Relaxed structures from a DFT study of these cases:
- the reaction Hf* + F* + C2H6(g) → Hf(C2H5)* + HF(g) at a top Hf atom (originally bonded to 6 F) on amorphous HfF4
- the reaction Hf(C2H5)* + 3 F* → Hf vacancy + HfF3(C2H5)(g) at a top Hf atom (originally bonded to 6 F) on amorphous HfF4
- the reaction Hf* + 4 F* → Hf vacancy + HfF4(g) at a top Hf atom (originally bonded to 6 F) on amorphous HfF4
- the reaction Hf* + 4 F* + C2H6(g) → Hf vacancy + HfF3(C2H5)(g) + HF(g) at a top Hf atom (originally bonded to 6 F) on amorphous HfF4
- the reaction Hf* + F* + Zn(C2H5)2(g) → Hf(C2H5)* + ZnF(C2H5)(g) at a top Hf atom (originally bonded to 6 F) on amorphous HfF4
- the reaction Hf* + 4 F* + Zn(C2H5)2(g) → Hf vacancy + HfF3(C2H5)(g) + ZnF(C2H5)(g) at a top Hf atom (originally bonded to 6 F) on amorphous HfF4
- a top Hf atom (originally bonded to 6 F) carrying 1 C2H5 (the surface has 1 F fewer) on amorphous HfF4

They can include metastable forms and reference structures, such as a clean host or a free molecule. Learned potentials proposed many of the starting structures, and made any amorphous part.

A slab (C2F83H5Hf21), relaxed in r2SCAN+rVV10 with the first 41 atoms held:
111
Lattice="11.8 0 0 0 11.8 0 0 0 30" pbc="T T F"
F 5.717 9.584 6
F 1.492 7.548 6.907
F 9.397 2.659 7.144
F 1.214 11.111 7.293
F 5.964 4.958 7.647
F 2.848 3.16 7.697
F 9.274 11.02 7.718
F 5.382 11.571 7.737
F 3.58 6.214 7.822
F 3.494 8.928 7.803
Hf 5.394 9.531 7.841
F 5.854 7.575 8.051
F 11.416 1.073 8.326
F 5.754 2.096 8.572
F 0.294 3.442 8.555
F 7.288 9.639 8.612
F 8.407 6.707 8.658
Hf 2.073 7.484 8.687
Hf 10.201 2.698 8.822
F 10.072 4.825 8.817
F 11.653 7.276 8.796
F 3.118 0.094 8.944
F 1.584 5.478 9.087
Hf 5.205 5.897 9.073
Hf 1.021 11.507 9.11
F 1.482 9.423 9.271
Hf 2.189 3.504 9.42
Hf 8.826 10.73 9.517
Hf 5.036 0.693 9.615
F 9.318 0.978 9.594
F 9.474 8.8 9.646
Hf 9.971 6.732 9.745
F 4.931 10.3 9.732
F 11.016 10.793 9.744
F 8.427 3.249 9.844
F 3.878 7.447 9.807
F 1.375 1.622 9.867
F 7.02 11.754 9.894
F 3.743 4.77 10.005
F 3.712 2.307 10.123
F 6.196 4.356 10.172
F 6.238 6.867 10.547
F 10.856 2.774 10.88
F 1.641 7.322 10.859
F 10.913 5.336 11.001
F 1.731 11.204 11.125
F 6.028 1.938 11.164
F 11.074 7.78 11.233
F 1.276 3.82 11.302
F 8.691 6.639 11.328
F 7.437 8.949 11.423
F 4.162 0.226 11.474
Hf 7.339 3.421 11.557
F 9.03 11.052 11.603
F 8.413 1.668 12.028
F 11.294 0.406 12.121
F 9.147 4.103 12.217
F 6.861 5.197 12.412
Hf 7.031 7.341 12.422
Hf 11.324 3.986 12.493
F 2.3 9.212 12.491
Hf 0.784 7.764 12.631
F 11.582 9.576 12.818
F 4.656 10.061 12.844
Hf 2.906 11.126 12.785
F 0.592 5.716 12.867
F 5.107 7.016 12.918
F 2.352 1.323 13.011
Hf 9.677 0.489 13.121
F 4.007 4.41 13.311
F 10.504 2.386 13.464
F 6.768 2.95 13.505
F 2.534 6.916 13.471
F 10.795 7.365 13.63
F 1.097 3.372 13.748
F 4.6 1.445 13.785
F 8.305 6.853 13.88
F 6.753 8.845 13.853
F 6.57 11.547 13.923
F 9.498 10.423 14.048
F 1.3 11.035 14.08
F 10.429 4.86 14.217
Hf 3.066 2.82 14.321
F 8.384 1.218 14.62
Hf 4.024 6.222 14.707
F 0.947 8.498 14.669
F 10.957 0.279 14.777
F 3.611 10.97 14.768
F 4.354 8.373 14.894
Hf 5.476 10.059 14.877
Hf 11.432 10.071 14.905
Hf 6.371 1.637 15.043
F 5.829 5.754 15.076
F 2.796 4.598 15.322
Hf 10.01 6.524 15.369
F 4.856 2.995 15.486
F 10.224 8.554 15.737
F 2.422 1.845 15.787
H 0.86 5.946 15.885
F 5.54 0.089 16.053
F 6.376 9.458 16.417
C 11.772 6.02 16.524
F 3.474 6.679 16.453
F 7.118 2.311 16.619
F 8.662 6.045 16.582
F 0.213 10.401 16.654
H 11.581 4.984 16.851
H 0.611 7.896 17.439
C 0.274 6.904 17.743
H 1.064 6.475 18.362
H 11.195 7.036 18.379

A slab (C2F83H5Hf21), relaxed in r2SCAN+rVV10 with the first 41 atoms held:
111
Lattice="11.8 0 0 0 11.8 0 0 0 30" pbc="T T F"
F 5.717 9.584 6
F 1.492 7.548 6.907
F 9.397 2.659 7.144
F 1.214 11.111 7.293
F 5.964 4.958 7.647
F 2.848 3.16 7.697
F 9.274 11.02 7.718
F 5.382 11.571 7.737
F 3.58 6.214 7.822
F 3.494 8.928 7.803
Hf 5.394 9.531 7.841
F 5.854 7.575 8.051
F 11.416 1.073 8.326
F 5.754 2.096 8.572
F 0.294 3.442 8.555
F 7.288 9.639 8.612
F 8.407 6.707 8.658
Hf 2.073 7.484 8.687
Hf 10.201 2.698 8.822
F 10.072 4.825 8.817
F 11.653 7.276 8.796
F 3.118 0.094 8.944
F 1.584 5.478 9.087
Hf 5.205 5.897 9.073
Hf 1.021 11.507 9.11
F 1.482 9.423 9.271
Hf 2.189 3.504 9.42
Hf 8.826 10.73 9.517
Hf 5.036 0.693 9.615
F 9.318 0.978 9.594
F 9.474 8.8 9.646
Hf 9.971 6.732 9.745
F 4.931 10.3 9.732
F 11.016 10.793 9.744
F 8.427 3.249 9.844
F 3.878 7.447 9.807
F 1.375 1.622 9.867
F 7.02 11.754 9.894
F 3.743 4.77 10.005
F 3.712 2.307 10.123
F 6.196 4.356 10.172
F 6.276 6.845 10.534
F 10.86 2.775 10.877
F 1.659 7.316 10.863
F 10.918 5.338 11.003
F 1.718 11.218 11.13
F 6.026 1.932 11.172
F 11.096 7.8 11.201
F 1.291 3.803 11.307
F 8.687 6.65 11.333
F 4.147 0.237 11.481
Hf 7.347 3.408 11.541
F 7.4 8.91 11.536
F 9.027 11.046 11.601
F 8.416 1.659 12.022
F 11.293 0.404 12.114
F 9.155 4.098 12.226
F 6.874 5.179 12.378
Hf 11.335 3.987 12.486
Hf 6.981 7.288 12.499
F 2.286 9.224 12.498
F 4.937 7.184 12.643
Hf 0.776 7.771 12.619
F 0.629 5.707 12.837
F 11.567 9.584 12.819
Hf 2.881 11.143 12.791
F 4.625 10.086 12.869
Hf 9.679 0.486 13.117
F 2.375 1.347 13.064
F 4.183 4.461 13.289
F 10.514 2.382 13.458
F 6.808 2.968 13.509
F 2.51 6.941 13.531
F 10.818 7.342 13.573
F 1.112 3.374 13.746
F 4.624 1.53 13.795
F 8.449 6.96 13.87
F 6.682 8.824 13.93
F 6.539 11.552 13.948
F 9.475 10.43 14.047
F 1.286 11.029 14.095
F 10.489 4.846 14.229
Hf 3.088 2.905 14.32
F 6.128 6.25 14.457
Hf 4.156 6.28 14.508
F 8.375 1.214 14.619
F 0.913 8.492 14.679
F 10.947 0.274 14.775
F 3.599 11.043 14.781
F 4.238 8.402 14.873
Hf 5.427 10.08 14.899
Hf 11.402 10.056 14.906
Hf 6.377 1.667 15.045
F 2.781 4.754 15.159
Hf 9.992 6.5 15.345
F 4.903 3.116 15.463
F 10.174 8.543 15.701
F 2.504 1.97 15.825
H 7.735 5.09 15.929
F 5.543 0.136 16.074
F 4.285 6.349 16.382
C 8.323 5.788 16.542
F 11.447 6.168 16.492
F 6.209 9.451 16.492
F 7.131 2.379 16.606
H 7.63 6.628 16.713
F 0.16 10.381 16.664
H 9.339 4.244 17.712
C 8.713 5.124 17.872
H 7.831 4.793 18.425
H 9.273 5.803 18.517

A slab (C2F83H5Hf21), relaxed in r2SCAN+rVV10 with the first 41 atoms held:
111
Lattice="11.8 0 0 0 11.8 0 0 0 30" pbc="T T F"
F 5.717 9.584 6
F 1.492 7.548 6.907
F 9.397 2.659 7.144
F 1.214 11.111 7.293
F 5.964 4.958 7.647
F 2.848 3.16 7.697
F 9.274 11.02 7.718
F 5.382 11.571 7.737
F 3.58 6.214 7.822
F 3.494 8.928 7.803
Hf 5.394 9.531 7.841
F 5.854 7.575 8.051
F 11.416 1.073 8.326
F 5.754 2.096 8.572
F 0.294 3.442 8.555
F 7.288 9.639 8.612
F 8.407 6.707 8.658
Hf 2.073 7.484 8.687
Hf 10.201 2.698 8.822
F 10.072 4.825 8.817
F 11.653 7.276 8.796
F 3.118 0.094 8.944
F 1.584 5.478 9.087
Hf 5.205 5.897 9.073
Hf 1.021 11.507 9.11
F 1.482 9.423 9.271
Hf 2.189 3.504 9.42
Hf 8.826 10.73 9.517
Hf 5.036 0.693 9.615
F 9.318 0.978 9.594
F 9.474 8.8 9.646
Hf 9.971 6.732 9.745
F 4.931 10.3 9.732
F 11.016 10.793 9.744
F 8.427 3.249 9.844
F 3.878 7.447 9.807
F 1.375 1.622 9.867
F 7.02 11.754 9.894
F 3.743 4.77 10.005
F 3.712 2.307 10.123
F 6.196 4.356 10.172
F 6.242 6.868 10.543
F 10.855 2.77 10.88
F 1.643 7.323 10.86
F 10.913 5.334 10.999
F 1.728 11.205 11.126
F 6.027 1.936 11.164
F 11.075 7.775 11.237
F 1.276 3.817 11.3
F 8.691 6.637 11.326
F 7.439 8.948 11.428
F 4.159 0.228 11.475
Hf 7.337 3.421 11.557
F 9.029 11.054 11.603
F 8.411 1.667 12.03
F 11.292 0.403 12.129
F 9.146 4.103 12.215
F 6.86 5.197 12.409
Hf 7.031 7.339 12.424
Hf 11.323 3.985 12.489
F 2.299 9.213 12.492
Hf 0.788 7.761 12.633
F 11.579 9.57 12.821
F 4.652 10.063 12.845
Hf 2.903 11.127 12.786
F 0.6 5.711 12.86
F 5.098 7.026 12.898
F 2.35 1.324 13.016
Hf 9.673 0.489 13.126
F 4.016 4.405 13.308
F 10.5 2.386 13.465
F 6.764 2.949 13.505
F 2.534 6.917 13.485
F 10.808 7.354 13.639
F 1.091 3.364 13.742
F 4.594 1.449 13.792
F 8.315 6.858 13.874
F 6.746 8.841 13.857
F 6.563 11.547 13.926
F 9.496 10.422 14.051
F 1.294 11.037 14.081
F 10.432 4.863 14.21
Hf 3.059 2.828 14.322
F 8.377 1.218 14.623
Hf 4.044 6.217 14.696
F 0.951 8.505 14.672
F 10.952 0.28 14.783
F 3.606 10.969 14.77
F 4.346 8.371 14.892
Hf 5.469 10.058 14.879
Hf 11.43 10.071 14.907
Hf 6.364 1.641 15.045
F 5.861 5.754 15.017
F 2.771 4.62 15.297
Hf 10.012 6.514 15.373
F 4.85 3.008 15.486
F 10.225 8.546 15.738
F 2.416 1.864 15.796
F 5.534 0.092 16.054
H 0.884 6.268 16.083
H 0.078 3.849 16.213
F 6.367 9.458 16.421
F 8.645 5.987 16.544
F 3.581 6.632 16.475
F 7.108 2.315 16.622
C 11.74 6.003 16.578
F 0.199 10.389 16.662
C 11.787 4.542 17.053
H 11.69 6.674 17.452
H 10.883 4.268 17.602
H 0.838 4.359 17.712

A slab (C2F83H5Hf21), relaxed in r2SCAN+rVV10 with the first 41 atoms held:
111
Lattice="11.8 0 0 0 11.8 0 0 0 30" pbc="T T F"
F 5.717 9.584 6
F 1.492 7.548 6.907
F 9.397 2.659 7.144
F 1.214 11.111 7.293
F 5.964 4.958 7.647
F 2.848 3.16 7.697
F 9.274 11.02 7.718
F 5.382 11.571 7.737
F 3.58 6.214 7.822
F 3.494 8.928 7.803
Hf 5.394 9.531 7.841
F 5.854 7.575 8.051
F 11.416 1.073 8.326
F 5.754 2.096 8.572
F 0.294 3.442 8.555
F 7.288 9.639 8.612
F 8.407 6.707 8.658
Hf 2.073 7.484 8.687
Hf 10.201 2.698 8.822
F 10.072 4.825 8.817
F 11.653 7.276 8.796
F 3.118 0.094 8.944
F 1.584 5.478 9.087
Hf 5.205 5.897 9.073
Hf 1.021 11.507 9.11
F 1.482 9.423 9.271
Hf 2.189 3.504 9.42
Hf 8.826 10.73 9.517
Hf 5.036 0.693 9.615
F 9.318 0.978 9.594
F 9.474 8.8 9.646
Hf 9.971 6.732 9.745
F 4.931 10.3 9.732
F 11.016 10.793 9.744
F 8.427 3.249 9.844
F 3.878 7.447 9.807
F 1.375 1.622 9.867
F 7.02 11.754 9.894
F 3.743 4.77 10.005
F 3.712 2.307 10.123
F 6.196 4.356 10.172
F 6.266 6.849 10.533
F 10.857 2.77 10.88
F 1.656 7.33 10.863
F 10.91 5.325 10.993
F 1.723 11.213 11.131
F 6.024 1.928 11.168
F 1.285 3.805 11.305
F 8.671 6.628 11.311
F 11.08 7.764 11.252
F 4.151 0.242 11.474
Hf 7.342 3.407 11.542
F 7.409 8.907 11.525
F 9.026 11.046 11.603
F 8.413 1.656 12.023
F 11.29 0.401 12.124
F 9.145 4.093 12.222
F 6.858 5.173 12.385
Hf 11.324 3.992 12.485
Hf 6.983 7.287 12.488
F 2.317 9.227 12.498
Hf 0.807 7.778 12.631
F 4.947 7.154 12.672
F 0.618 5.715 12.823
F 11.588 9.578 12.816
Hf 2.894 11.154 12.789
F 4.645 10.106 12.865
F 2.371 1.368 13.022
Hf 9.675 0.487 13.122
F 4.169 4.444 13.286
F 10.511 2.386 13.462
F 6.782 2.945 13.502
F 2.515 6.919 13.547
F 1.105 3.386 13.746
F 10.893 7.365 13.685
F 4.602 1.473 13.809
F 8.456 6.951 13.816
F 6.681 8.81 13.927
F 9.5 10.421 14.045
F 6.563 11.533 13.969
F 1.275 11.083 14.063
F 10.446 4.875 14.207
Hf 3.083 2.889 14.307
F 6.132 6.204 14.521
Hf 4.169 6.259 14.535
F 8.376 1.223 14.622
F 0.992 8.564 14.678
F 10.938 0.287 14.791
F 3.573 10.991 14.786
F 4.248 8.385 14.866
Hf 5.424 10.066 14.903
Hf 11.432 10.079 14.905
Hf 6.371 1.646 15.048
F 2.792 4.726 15.175
F 4.894 3.093 15.448
Hf 10.014 6.524 15.373
F 10.225 8.557 15.749
F 2.477 1.953 15.805
H 0.896 6.307 16.013
F 5.509 0.12 16.065
H 0.125 3.886 16.209
F 4.197 6.378 16.41
F 8.651 5.953 16.532
F 6.216 9.447 16.492
F 7.103 2.32 16.631
C 11.777 6.042 16.553
F 0.201 10.407 16.66
C 0.06 4.588 17.043
H 11.752 6.724 17.418
H 10.982 4.311 17.632
H 0.94 4.421 17.669
